Relaxed structures from a DFT study of these cases:
- a 2-atom Re cluster on bare α-Al2O3(0001)
- a single Re adatom on bare α-Al2O3(0001)
- a 3-atom Re cluster on bare α-Al2O3(0001)
- a 4-atom Re cluster on bare α-Al2O3(0001)
- a 5-atom Re cluster on bare α-Al2O3(0001)
- a 6-atom Re cluster on bare α-Al2O3(0001)

They can include metastable forms and reference structures, such as a clean host or a free molecule. Learned potentials proposed many of the starting structures, and made any amorphous part.

A slab (Al56O84Re6), relaxed in PBEsol with the first 35 atoms held:
146
Lattice="12.5758 0 0 -6.2879 10.891 0 0 0 25.3" pbc="T T F"
Al 0.001 0 2
Al 8.085 1.556 2
Al 3.594 3.112 2
Al -0.897 4.668 2
Al 7.187 6.224 2
Al 2.696 7.78 2
Al -1.796 9.336 2
O 11.002 0.59 2.137
O 1.299 1.069 2.137
O 3.871 1.453 2.137
O 6.511 2.146 2.137
O 9.383 2.625 2.137
O -0.621 3.009 2.137
O 2.019 3.702 2.137
O 4.892 4.181 2.137
O 7.464 4.565 2.137
O -2.472 5.258 2.137
O 0.401 5.737 2.137
O 2.972 6.121 2.137
O 5.612 6.814 2.137
O -4.091 7.293 2.137
O -1.519 7.677 2.137
O 1.121 8.369 2.137
O 3.994 8.848 2.137
O 6.565 9.233 2.137
O -3.37 9.925 2.137
O -0.498 10.404 2.137
O 2.074 10.789 2.137
Al 5.39 1.038 3.002
Al 0.899 2.593 3.002
Al 8.984 4.149 3.002
Al 4.492 5.705 3.002
Al 0.001 7.261 3.002
Al -4.49 8.817 3.002
Al 3.594 10.373 3.002
Al 2.698 0.519 3.288
Al 10.778 2.077 3.293
Al 6.29 3.629 3.295
Al 1.794 5.186 3.297
Al -2.693 6.741 3.295
Al 5.39 8.297 3.292
Al 0.902 9.856 3.297
O 4.287 0.064 4.288
O 6.785 0.56 4.292
O 9.595 0.937 4.294
O -0.221 1.631 4.27
O 2.3 2.116 4.285
O 5.104 2.495 4.291
O 7.867 3.175 4.29
O 10.382 3.672 4.291
O 0.611 4.05 4.3
O 3.376 4.737 4.293
O 5.893 5.223 4.292
O 8.704 5.596 4.286
O -1.109 6.287 4.298
O 1.411 6.777 4.31
O 4.202 7.149 4.295
O 6.97 7.834 4.287
O -3.085 8.331 4.29
O -0.275 8.714 4.302
O 2.473 9.402 4.29
O 4.984 9.894 4.279
O -4.768 10.267 4.273
Al 12.57 0.008 5.127
Al 8.082 1.558 5.192
Al 3.587 3.116 5.176
Al -0.908 4.665 5.203
Al 7.202 6.212 5.182
Al 2.696 7.792 5.194
Al -1.785 9.331 5.183
Al 5.41 1.039 5.601
Al 0.885 2.618 5.62
Al 8.985 4.145 5.601
Al 4.49 5.691 5.584
Al 0.007 7.252 5.612
Al -4.478 8.8 5.609
Al 3.579 10.392 5.634
O 1.091 0.965 6.426
O 6.561 9.453 6.418
O -3.155 9.823 6.44
O 8.339 0.116 6.476
O 11.203 0.501 6.48
O 3.881 1.653 6.474
O 6.682 2.041 6.499
O 9.198 2.533 6.5
O -0.629 3.201 6.505
O 2.213 3.585 6.484
O 4.706 4.088 6.509
O 7.474 4.77 6.495
O -2.304 5.137 6.513
O 0.228 5.632 6.514
O 5.778 6.697 6.488
O 8.288 7.18 6.485
O -1.502 7.883 6.503
O 1.299 8.25 6.518
O 3.8 8.728 6.452
O 3.045 6.312 6.592
O -0.701 10.338 6.56
Al 2.664 0.517 7.278
Al 5.398 8.311 7.321
Al 10.765 2.055 7.504
Al 6.291 3.627 7.503
Al 1.789 5.159 7.539
Al -2.7 6.745 7.515
Al 0.915 9.866 7.532
Al -6.27 10.889 7.691
Al 8.098 1.538 7.786
Al 3.565 3.089 7.773
Al -0.879 4.629 7.806
Al 7.195 6.248 7.786
Al 2.712 7.83 7.824
Al -1.824 9.325 7.797
O 5.081 9.77 8.495
O -4.683 10.382 8.453
O 9.624 1.105 8.616
O 2.394 1.926 8.57
O 5.088 2.687 8.647
O 0.637 4.2 8.65
O 6.06 5.13 8.631
Al 4.461 5.704 8.648
O 6.776 7.831 8.615
O -2.942 8.218 8.627
O 2.317 9.352 8.65
O 6.974 0.451 8.697
O 7.675 3.071 8.657
O -2.008 3.523 8.675
O 3.176 4.591 8.691
O 8.697 5.818 8.676
O -1.296 6.173 8.657
O 1.602 6.677 8.678
O 4.282 7.422 8.732
O -0.29 8.935 8.672
O -0.342 1.464 8.777
Al 8.987 4.144 8.756
Al 0.005 7.26 8.754
O -2.259 10.881 8.78
Al 5.402 1.042 8.881
Al -4.433 8.766 9.318
Al 3.524 10.418 9.327
Al 0.961 2.674 9.392
Re 2.377 0.414 10.271
Re 5.577 8.866 10.312
Re -0.304 0.674 10.76
Re -5.181 9.757 11.559
Re 1.477 1.8 11.802
Re 4.41 10.114 11.765

A slab (Al56O84Re6), relaxed in rev-vdW-DF2 with the first 35 atoms held:
146
Lattice="12.5758 0 0 -6.2879 10.891 0 0 0 25.3" pbc="T T F"
Al 0.001 0 2
Al 8.085 1.556 2
Al 3.594 3.112 2
Al -0.897 4.668 2
Al 7.187 6.224 2
Al 2.696 7.78 2
Al -1.796 9.336 2
O 11.002 0.59 2.137
O 1.299 1.069 2.137
O 3.871 1.453 2.137
O 6.511 2.146 2.137
O 9.383 2.625 2.137
O -0.621 3.009 2.137
O 2.019 3.702 2.137
O 4.892 4.181 2.137
O 7.464 4.565 2.137
O -2.472 5.258 2.137
O 0.401 5.737 2.137
O 2.972 6.121 2.137
O 5.612 6.814 2.137
O -4.091 7.293 2.137
O -1.519 7.677 2.137
O 1.121 8.369 2.137
O 3.994 8.848 2.137
O 6.565 9.233 2.137
O -3.37 9.925 2.137
O -0.498 10.404 2.137
O 2.074 10.789 2.137
Al 5.39 1.038 3.002
Al 0.899 2.593 3.002
Al 8.984 4.149 3.002
Al 4.492 5.705 3.002
Al 0.001 7.261 3.002
Al -4.49 8.817 3.002
Al 3.594 10.373 3.002
Al 2.7 0.519 3.294
Al 10.777 2.077 3.303
Al 6.29 3.629 3.303
Al 1.795 5.187 3.306
Al -2.692 6.741 3.302
Al 5.389 8.296 3.3
Al 0.902 9.856 3.306
O 4.284 0.062 4.291
O 6.79 0.56 4.302
O 9.594 0.938 4.311
O -0.223 1.629 4.284
O 2.297 2.116 4.294
O 5.107 2.495 4.294
O 7.869 3.177 4.299
O 10.384 3.671 4.303
O 0.609 4.049 4.312
O 3.375 4.736 4.304
O 5.893 5.223 4.302
O 8.702 5.598 4.298
O -1.111 6.285 4.306
O 1.409 6.777 4.316
O 4.203 7.152 4.304
O 6.97 7.836 4.297
O -3.085 8.33 4.295
O -0.274 8.711 4.303
O 2.473 9.401 4.304
O 4.985 9.895 4.293
O -4.77 10.269 4.282
Al -0.005 0.008 5.14
Al 8.078 1.563 5.21
Al 3.594 3.112 5.182
Al -0.908 4.669 5.213
Al 7.196 6.212 5.192
Al 2.694 7.786 5.209
Al -1.78 9.331 5.186
Al 5.414 1.035 5.631
Al 0.888 2.621 5.635
Al 8.981 4.147 5.621
Al 4.486 5.69 5.617
Al 0.01 7.254 5.63
Al -4.477 8.797 5.617
Al 3.572 10.392 5.65
O 6.565 9.453 6.446
O -3.16 9.819 6.449
O 8.335 0.115 6.511
O 11.198 0.5 6.515
O 1.093 0.968 6.452
O 3.877 1.66 6.47
O 6.691 2.047 6.512
O 9.195 2.534 6.522
O -0.627 3.193 6.536
O 2.214 3.592 6.509
O 4.712 4.077 6.521
O 7.467 4.771 6.521
O -2.301 5.137 6.532
O 0.228 5.628 6.53
O 5.784 6.702 6.503
O 8.291 7.181 6.507
O -1.504 7.876 6.514
O 1.297 8.257 6.54
O 3.805 8.733 6.482
O -0.695 10.313 6.547
O 3.019 6.327 6.583
Al 2.685 0.517 7.282
Al 5.4 8.307 7.34
Al 10.744 2.059 7.517
Al 6.284 3.617 7.526
Al 1.8 5.17 7.545
Al -2.693 6.744 7.524
Al 0.898 9.874 7.558
Al 0.022 0.001 7.715
Al 8.067 1.536 7.824
Al 3.588 3.092 7.785
Al -0.875 4.63 7.825
Al 7.192 6.239 7.802
Al 2.707 7.828 7.841
Al -1.81 9.332 7.798
O 5.092 9.769 8.543
O -4.677 10.387 8.491
O 2.404 1.93 8.586
O 6.781 7.828 8.646
O -2.926 8.222 8.641
O 4.035 0.004 8.741
O 6.915 0.468 8.734
O 9.611 1.107 8.651
O 5.093 2.671 8.676
O 7.678 3.079 8.698
O -2.005 3.526 8.708
O 0.644 4.212 8.683
O 3.191 4.599 8.721
O 6.06 5.134 8.678
O 8.697 5.818 8.702
O -1.288 6.172 8.688
O 1.602 6.68 8.713
O -0.295 8.931 8.705
O 2.314 9.354 8.68
O -0.326 1.45 8.842
Al 8.99 4.146 8.846
Al 0.005 7.262 8.846
O 4.277 7.416 8.776
Al 4.476 5.703 8.883
Al 5.368 1.059 9.185
Al -4.416 8.759 9.319
Al 3.527 10.417 9.345
Al 0.975 2.676 9.386
Re 2.457 0.418 10.279
Re 5.619 8.868 10.358
Re -0.227 0.674 10.842
Re -5.079 9.741 11.596
Re 1.577 1.864 11.812
Re 4.427 10.133 11.799

A slab (Al56O84Re6, net moment 2 μB), relaxed in PBEsol with the first 35 atoms held:
146
Lattice="12.5758 0 0 -6.2879 10.891 0 0 0 25.3" pbc="T T F"
Al 0.001 0 2
Al 8.085 1.556 2
Al 3.594 3.112 2
Al -0.897 4.668 2
Al 7.187 6.224 2
Al 2.696 7.78 2
Al -1.796 9.336 2
O 11.002 0.59 2.137
O 1.299 1.069 2.137
O 3.871 1.453 2.137
O 6.511 2.146 2.137
O 9.383 2.625 2.137
O -0.621 3.009 2.137
O 2.019 3.702 2.137
O 4.892 4.181 2.137
O 7.464 4.565 2.137
O -2.472 5.258 2.137
O 0.401 5.737 2.137
O 2.972 6.121 2.137
O 5.612 6.814 2.137
O -4.091 7.293 2.137
O -1.519 7.677 2.137
O 1.121 8.369 2.137
O 3.994 8.848 2.137
O 6.565 9.233 2.137
O -3.37 9.925 2.137
O -0.498 10.404 2.137
O 2.074 10.789 2.137
Al 5.39 1.038 3.002
Al 0.899 2.593 3.002
Al 8.984 4.149 3.002
Al 4.492 5.705 3.002
Al 0.001 7.261 3.002
Al -4.49 8.817 3.002
Al 3.594 10.373 3.002
Al 2.693 0.52 3.292
Al 10.78 2.075 3.296
Al 6.288 3.63 3.297
Al 1.797 5.188 3.297
Al -2.694 6.74 3.292
Al 5.391 8.297 3.297
Al 0.901 9.855 3.291
O 4.275 0.072 4.274
O 6.794 0.561 4.29
O 9.597 0.937 4.295
O -0.219 1.619 4.295
O 2.294 2.118 4.29
O 5.106 2.494 4.293
O 7.871 3.178 4.29
O 10.387 3.668 4.295
O 0.614 4.043 4.29
O 3.376 4.732 4.3
O 5.893 5.225 4.299
O 8.698 5.595 4.29
O -1.114 6.283 4.29
O 1.404 6.779 4.294
O 4.207 7.159 4.3
O 6.967 7.843 4.294
O -3.096 8.334 4.274
O -0.278 8.71 4.274
O 2.485 9.402 4.29
O 4.991 9.895 4.29
O -4.779 10.271 4.29
Al -1.796 9.335 5.122
Al 8.084 1.562 5.189
Al 3.591 3.111 5.193
Al -0.891 4.666 5.189
Al 7.189 6.221 5.193
Al 2.697 7.783 5.193
Al 6.284 10.887 5.189
Al 5.392 1.049 5.617
Al 0.894 2.6 5.593
Al 8.98 4.141 5.593
Al 4.492 5.705 5.608
Al 0.01 7.253 5.617
Al -4.502 8.812 5.617
Al 3.603 10.374 5.593
O -1.526 7.888 6.449
O -3.184 9.825 6.449
O -0.677 10.293 6.449
O 8.378 0.106 6.497
O 11.171 0.475 6.509
O 1.11 0.979 6.497
O 3.861 1.669 6.47
O 6.701 2.033 6.492
O 9.199 2.536 6.509
O -0.606 3.213 6.509
O 2.177 3.58 6.524
O 4.708 4.084 6.51
O 7.49 4.763 6.524
O -2.299 5.139 6.497
O 0.208 5.628 6.492
O 2.981 6.329 6.511
O 5.788 6.702 6.51
O 8.303 7.177 6.47
O 1.312 8.27 6.47
O 3.809 8.772 6.524
O 6.568 9.454 6.492
Al 2.681 0.523 7.418
Al -2.69 6.727 7.419
Al 0.91 9.865 7.419
Al 10.78 2.075 7.509
Al 6.285 3.614 7.519
Al 1.785 5.198 7.519
Al 5.407 8.303 7.519
Al -1.796 9.335 7.652
Al 8.061 1.548 7.794
Al 3.609 3.091 7.797
Al -0.892 4.693 7.794
Al 7.198 6.247 7.797
Al 2.67 7.778 7.797
Al -6.268 10.874 7.794
O 4.094 0.003 8.561
O -2.946 8.212 8.562
O -0.247 8.901 8.561
O 6.928 0.412 8.656
O 9.595 1.143 8.656
O -0.396 1.514 8.656
O 2.484 1.97 8.676
Al 0.902 2.602 8.725
O 5.124 2.664 8.656
O 7.67 3.063 8.684
O -2.01 3.567 8.656
Al 8.974 4.147 8.725
O 0.615 4.274 8.684
O 3.187 4.624 8.663
O 6.081 5.115 8.663
O 8.731 5.833 8.676
O -1.31 6.242 8.656
O 1.543 6.679 8.657
O 4.209 7.376 8.663
O 6.81 7.772 8.657
O 2.261 9.312 8.676
O 5.191 9.778 8.684
Al 3.6 10.366 8.725
O -4.717 10.461 8.656
Al 4.492 5.705 8.755
Al 5.416 1.061 9.207
Al 0.008 7.227 9.207
Al -4.523 8.827 9.207
Re -2.398 8.067 10.644
Re -0.395 9.45 10.643
Re -2.594 10.493 10.643
Re -0.96 8.238 12.678
Re -3.165 9.164 12.678
Re -1.26 10.611 12.676

A slab (Al56O84Re6, net moment 2 μB), relaxed in rev-vdW-DF2 with the first 35 atoms held:
146
Lattice="12.5758 0 0 -6.2879 10.891 0 0 0 25.3" pbc="T T F"
Al 0.001 0 2
Al 8.085 1.556 2
Al 3.594 3.112 2
Al -0.897 4.668 2
Al 7.187 6.224 2
Al 2.696 7.78 2
Al -1.796 9.336 2
O 11.002 0.59 2.137
O 1.299 1.069 2.137
O 3.871 1.453 2.137
O 6.511 2.146 2.137
O 9.383 2.625 2.137
O -0.621 3.009 2.137
O 2.019 3.702 2.137
O 4.892 4.181 2.137
O 7.464 4.565 2.137
O -2.472 5.258 2.137
O 0.401 5.737 2.137
O 2.972 6.121 2.137
O 5.612 6.814 2.137
O -4.091 7.293 2.137
O -1.519 7.677 2.137
O 1.121 8.369 2.137
O 3.994 8.848 2.137
O 6.565 9.233 2.137
O -3.37 9.925 2.137
O -0.498 10.404 2.137
O 2.074 10.789 2.137
Al 5.39 1.038 3.002
Al 0.899 2.593 3.002
Al 8.984 4.149 3.002
Al 4.492 5.705 3.002
Al 0.001 7.261 3.002
Al -4.49 8.817 3.002
Al 3.594 10.373 3.002
Al 2.693 0.52 3.299
Al 10.78 2.075 3.304
Al 6.288 3.63 3.305
Al 1.797 5.188 3.305
Al -2.694 6.739 3.299
Al 5.391 8.297 3.305
Al 0.902 9.855 3.299
O 4.274 0.07 4.284
O 6.795 0.56 4.299
O 9.597 0.937 4.304
O -0.218 1.619 4.304
O 2.296 2.118 4.3
O 5.106 2.494 4.303
O 7.869 3.177 4.301
O 10.386 3.668 4.304
O 0.614 4.045 4.301
O 3.375 4.731 4.308
O 5.894 5.225 4.308
O 8.697 5.597 4.3
O -1.115 6.283 4.3
O 1.404 6.779 4.303
O 4.207 7.159 4.308
O 6.967 7.842 4.303
O -3.094 8.334 4.284
O -0.279 8.712 4.284
O 2.484 9.401 4.3
O 4.993 9.894 4.301
O -4.779 10.272 4.299
Al -1.796 9.335 5.135
Al 8.085 1.561 5.201
Al 3.591 3.112 5.205
Al -0.893 4.666 5.201
Al 7.188 6.221 5.205
Al 2.697 7.782 5.205
Al 6.285 10.888 5.201
Al 5.393 1.05 5.632
Al 0.894 2.601 5.614
Al 8.979 4.141 5.614
Al 4.492 5.705 5.627
Al 0.011 7.253 5.632
Al -4.503 8.812 5.632
Al 3.603 10.373 5.614
O 8.374 0.105 6.514
O 11.175 0.479 6.526
O 1.113 0.976 6.514
O 3.861 1.665 6.492
O 6.699 2.035 6.512
O 9.201 2.53 6.525
O -0.611 3.214 6.526
O 2.183 3.584 6.54
O 4.71 4.081 6.526
O 7.483 4.765 6.54
O -2.299 5.143 6.514
O 0.21 5.629 6.512
O 2.977 6.329 6.526
O 5.79 6.706 6.526
O 8.306 7.178 6.493
O -1.523 7.887 6.471
O 1.309 8.272 6.493
O 3.81 8.766 6.54
O 6.567 9.452 6.512
O -3.186 9.824 6.471
O -0.678 10.295 6.471
Al 2.681 0.523 7.44
Al -2.69 6.727 7.441
Al 0.91 9.865 7.44
Al 10.78 2.075 7.525
Al 6.285 3.618 7.535
Al 1.788 5.196 7.535
Al 5.404 8.301 7.535
Al -1.796 9.335 7.673
Al 8.064 1.549 7.814
Al 3.608 3.094 7.818
Al -0.893 4.69 7.814
Al 7.195 6.245 7.817
Al 2.673 7.776 7.818
Al -6.27 10.876 7.814
O 4.098 0 8.595
O -2.945 8.216 8.596
O -0.252 8.899 8.595
O 6.928 0.417 8.683
O 9.595 1.139 8.687
O -0.393 1.516 8.687
O 2.483 1.975 8.708
O 5.123 2.665 8.68
O 7.676 3.066 8.71
O -2.013 3.569 8.687
O 0.615 4.267 8.71
O 3.192 4.626 8.694
O 6.077 5.118 8.694
O 8.727 5.83 8.708
O -1.305 6.24 8.682
O 1.544 6.679 8.681
O 4.208 7.371 8.694
O 6.81 7.772 8.681
O 2.267 9.31 8.708
O 5.186 9.782 8.71
O -4.722 10.459 8.683
Al 0.902 2.6 8.837
Al 8.976 4.148 8.838
Al 3.598 10.367 8.838
Al 4.492 5.705 8.862
Al 5.417 1.066 9.239
Al 0.012 7.223 9.239
Al -4.529 8.826 9.239
Re -2.406 8.061 10.696
Re -0.385 9.445 10.695
Re -2.595 10.503 10.695
Re -0.957 8.229 12.745
Re -3.174 9.166 12.745
Re -1.254 10.618 12.743
